Relaxed surfaces of DyTlNi (P-62m)

Miller indices refer to the conventional cell with roughly a = 7.5 Å, c = 3.7 Å. A slab's termination, or an adsorbate's site, needn't be the most stable one. Unless it was free, the lattice is the bulk crystal's, which may come from another functional.

A (11-21) slab (12 Dy, 12 Ni and 12 Tl atoms), relaxed in r2SCAN with the first 18 atoms held:
36
Lattice="8.3753 0 0 -1.7173 8.1974 0 0 0 24.58" pbc="T T F"
Ni 2.47 3.042 10.31
Tl 0.765 0.942 10.375
Dy 5.484 6.752 10.805
Tl 5.058 3.524 10.938
Tl 2.412 5.673 10.938
Dy 3.837 0.535 11.383
Dy -0.264 3.865 11.383
Ni 6.658 1.323 11.63
Ni -0.07 6.788 11.63
Tl 2.412 2.969 13.015
Ni 4.117 5.069 12.95
Dy 0.473 0.583 13.445
Tl 6.705 5.551 13.578
Tl 4.059 7.701 13.578
Dy 5.484 2.562 14.023
Dy 1.383 5.893 14.023
Ni 3.294 0.618 14.27
Ni -0.07 3.351 14.27
Tl 5.784 7.121 7.629
Ni 0.754 0.928 7.789
Tl 3.354 1.399 8.102
Tl 0.681 3.57 8.102
Dy 3.826 4.711 8.308
Dy 6.45 1.738 8.812
Dy 0.378 6.669 8.812
Ni 6.619 4.777 8.994
Ni 3.318 7.458 8.994
Ni 5.738 7.065 15.585
Dy 2.135 2.628 15.978
Tl 4.087 5.032 16.037
Tl 7.463 1.413 16.379
Tl -0.147 7.595 16.379
Ni 5.039 2.567 16.545
Dy 7.201 4.58 16.484
Ni 1.479 5.458 16.545
Dy 3.007 7.987 16.484

A (30-32) slab (24 Dy, 24 Ni and 24 Tl atoms), relaxed in r2SCAN:
72
Lattice="7.5068 0 0 0 17.1231 0 0 0 25.8281" pbc="T T F"
Tl 6.639 1.124 7.63
Dy 5.29 15.373 7.906
Tl 5.651 12.164 8.023
Dy 4.576 3.498 8.122
Tl 6.597 6.098 8.124
Ni 7.349 3.549 8.151
Ni 4.01 0.752 8.259
Ni 3.931 6.528 8.405
Dy 5.293 8.959 8.498
Tl 2.774 10.97 8.942
Tl 1.947 4.831 9.109
Dy 1.609 8.026 9.167
Tl 2.53 15.854 9.267
Dy 0.709 13.298 9.436
Ni 3.709 13.454 9.368
Ni 7.379 16.244 9.416
Ni 7.488 10.543 9.469
Dy 1.528 1.641 9.669
Dy 5.211 0.635 10.545
Tl 6.491 3.541 10.618
Ni 3.737 3.146 10.701
Ni 3.756 8.84 10.721
Ni 0.068 5.998 10.758
Tl 5.701 14.526 10.838
Dy 4.43 5.994 10.881
Tl 6.561 8.463 11.182
Dy 5.255 11.308 11.191
Dy 1.52 10.459 11.889
Tl 2.774 13.291 11.867
Ni 7.498 12.908 12.143
Dy 0.696 15.806 12.13
Ni 3.703 15.774 12.115
Ni 7.493 1.501 12.162
Tl 1.957 7.271 12.233
Dy 1.518 4.059 12.432
Tl 2.756 1.181 12.493
Tl 6.51 5.966 13.335
Dy 5.271 3.088 13.397
Tl 5.71 16.999 13.595
Ni 3.74 5.646 13.666
Dy 4.449 8.463 13.698
Ni 7.456 8.496 13.714
Ni 3.744 11.362 13.685
Dy 5.273 13.811 13.94
Tl 6.528 10.978 13.961
Dy 1.501 12.962 14.637
Tl 2.808 15.807 14.646
Dy 0.676 1.153 14.948
Tl 1.947 9.744 14.99
Ni 3.822 1.148 15.07
Ni 7.491 4.001 15.127
Ni 0.002 15.429 15.107
Tl 2.737 3.606 15.21
Dy 1.458 6.512 15.283
Dy 5.281 5.506 16.159
Ni 3.625 8.026 16.412
Dy 4.462 10.972 16.392
Ni 3.734 13.727 16.359
Ni 7.462 10.815 16.46
Tl 6.283 8.416 16.561
Tl 5.7 2.316 16.719
Dy 5.362 16.243 16.661
Tl 6.528 13.3 16.886
Dy 1.54 15.311 17.33
Ni 0.178 0.619 17.423
Ni 0.257 6.394 17.569
Tl 2.843 1.048 17.704
Dy 0.823 3.649 17.706
Ni 3.596 3.598 17.678
Tl 1.898 12.105 17.805
Dy 1.536 8.896 17.922
Tl 2.886 6.023 18.198

A (20-21) slab (30 Dy, 30 Ni and 30 Tl atoms), relaxed in r2SCAN with the first 28 atoms held:
90
Lattice="10.5606 0 0 5.2245 14.0334 0 0 0 27.5701" pbc="T T F"
Ni 10.505 3.994 11.747
Ni 7.837 11.011 11.747
Dy 8.699 1.676 11.797
Dy 6.031 8.693 11.797
Tl 5.924 0.147 12.562
Tl 3.256 7.163 12.562
Dy 10.727 6.463 13.327
Dy 8.059 13.479 13.327
Ni 7.837 6.995 13.377
Ni 15.729 14.012 13.377
Tl 8.536 4.299 13.725
Tl 5.868 11.316 13.725
Tl 3.825 2.508 13.845
Ni 6.531 2.483 13.785
Dy 5.447 5.334 13.785
Ni 3.863 9.5 13.785
Tl 11.718 9.524 13.845
Dy 13.339 12.351 13.785
Dy 11.311 2.669 14.243
Ni 2.556 4.988 14.193
Dy 8.643 9.686 14.243
Ni 10.449 12.004 14.193
Tl 8.536 1.14 15.008
Tl 5.868 8.157 15.008
Dy 5.447 0.439 15.773
Ni 2.556 0.972 15.823
Dy 2.778 7.456 15.773
Ni 10.449 7.989 15.823
Tl 5.846 12.292 7.799
Dy 5.514 4.464 8.607
Dy 13.327 11.506 8.598
Tl 9.101 0.534 8.692
Tl 3.223 2.242 8.665
Tl 6.495 7.521 8.75
Tl 11.132 9.223 8.685
Ni 2.812 4.921 8.874
Ni 10.624 11.889 8.863
Ni 1.192 0.554 8.968
Ni 9.069 7.565 9.045
Dy 8.014 10.251 9.048
Dy 10.647 3.255 9.071
Ni 5.236 10 9.335
Dy 6.056 0.61 9.422
Dy 3.443 7.632 9.419
Ni 7.871 2.857 9.49
Tl 11.176 6.192 9.922
Tl 8.487 13.193 9.947
Ni 5.177 5.974 10.831
Ni 13.048 13 10.836
Dy 8.091 5.49 10.851
Dy 5.393 12.524 10.959
Ni 3.923 1.428 11.305
Tl 5.885 3.285 11.33
Ni 11.832 8.458 11.314
Tl 13.795 10.286 11.306
Tl 1.254 1.521 11.444
Dy 2.813 4.349 11.395
Dy 10.712 11.353 11.392
Tl 9.15 8.534 11.468
Tl 11.111 5.271 16.101
Tl 8.447 12.282 16.126
Tl 6.478 3.515 16.243
Dy 8.066 6.337 16.172
Dy 5.406 13.361 16.184
Ni 9.168 3.424 16.257
Ni 6.505 10.447 16.264
Tl 14.373 10.5 16.261
Dy 11.269 10.74 16.615
Dy 3.368 3.699 16.71
Ni 13.124 13.023 16.725
Ni 5.225 5.995 16.75
Tl 11.176 2.188 17.642
Tl 8.49 9.168 17.632
Dy 8.123 1.389 18.144
Ni 5.285 1.87 18.084
Dy 5.423 8.39 18.159
Ni 13.059 8.959 18.233
Dy 2.947 0.323 18.498
Ni 11.797 4.611 18.53
Dy 10.809 7.303 18.523
Ni 9.155 11.584 18.594
Ni 7.681 6.745 18.693
Ni 15.682 13.839 18.713
Tl 3.202 6.28 18.811
Tl 9.149 4.479 18.885
Tl 6.519 11.5 18.905
Tl 11.135 13.347 18.887
Dy 5.952 4.629 18.97
Dy 13.928 11.733 18.965
Tl 11.107 10.264 19.769

A (10-11) slab (12 Dy, 12 Ni and 12 Tl atoms), relaxed in r2SCAN with the first 14 atoms held:
36
Lattice="7.5068 0 0 3.7534 7.4872 0 0 0 27.9372" pbc="T T F"
Tl 6.523 0.362 11.74
Ni 7.507 7.448 11.97
Dy 4.457 2.763 12.507
Ni 7.507 2.763 12.507
Ni 3.753 5.566 13.045
Tl 6.523 5.165 13.274
Dy 1.525 0.47 13.818
Tl 1.969 3.685 14.12
Dy 9.032 6.899 14.422
Tl 6.523 2.204 14.965
Ni 3.753 1.803 15.195
Dy 4.457 4.606 15.732
Ni 7.507 4.606 15.732
Ni 3.753 7.408 16.27
Tl 5.766 7.368 7.801
Dy 9.069 3.204 8.199
Tl 10.382 6.087 8.503
Ni 7.689 5.667 8.874
Ni 7.52 0.998 9.257
Dy 4.544 0.873 9.366
Tl 6.34 3.396 9.609
Ni 3.648 3.689 9.874
Dy 5.256 6.068 10.681
Tl 1.956 1.788 10.929
Dy 8.964 5.022 11.209
Tl 6.536 7.006 16.446
Dy 1.497 2.351 16.98
Tl 9.466 5.577 17.32
Dy 5.306 1.239 17.651
Ni 3.635 3.658 18.383
Tl 6.315 4.016 18.519
Dy 4.508 6.528 18.815
Ni 7.476 6.399 18.893
Ni 7.793 1.854 19.216
Tl 2.894 1.235 19.719
Dy 9.018 4.128 19.972
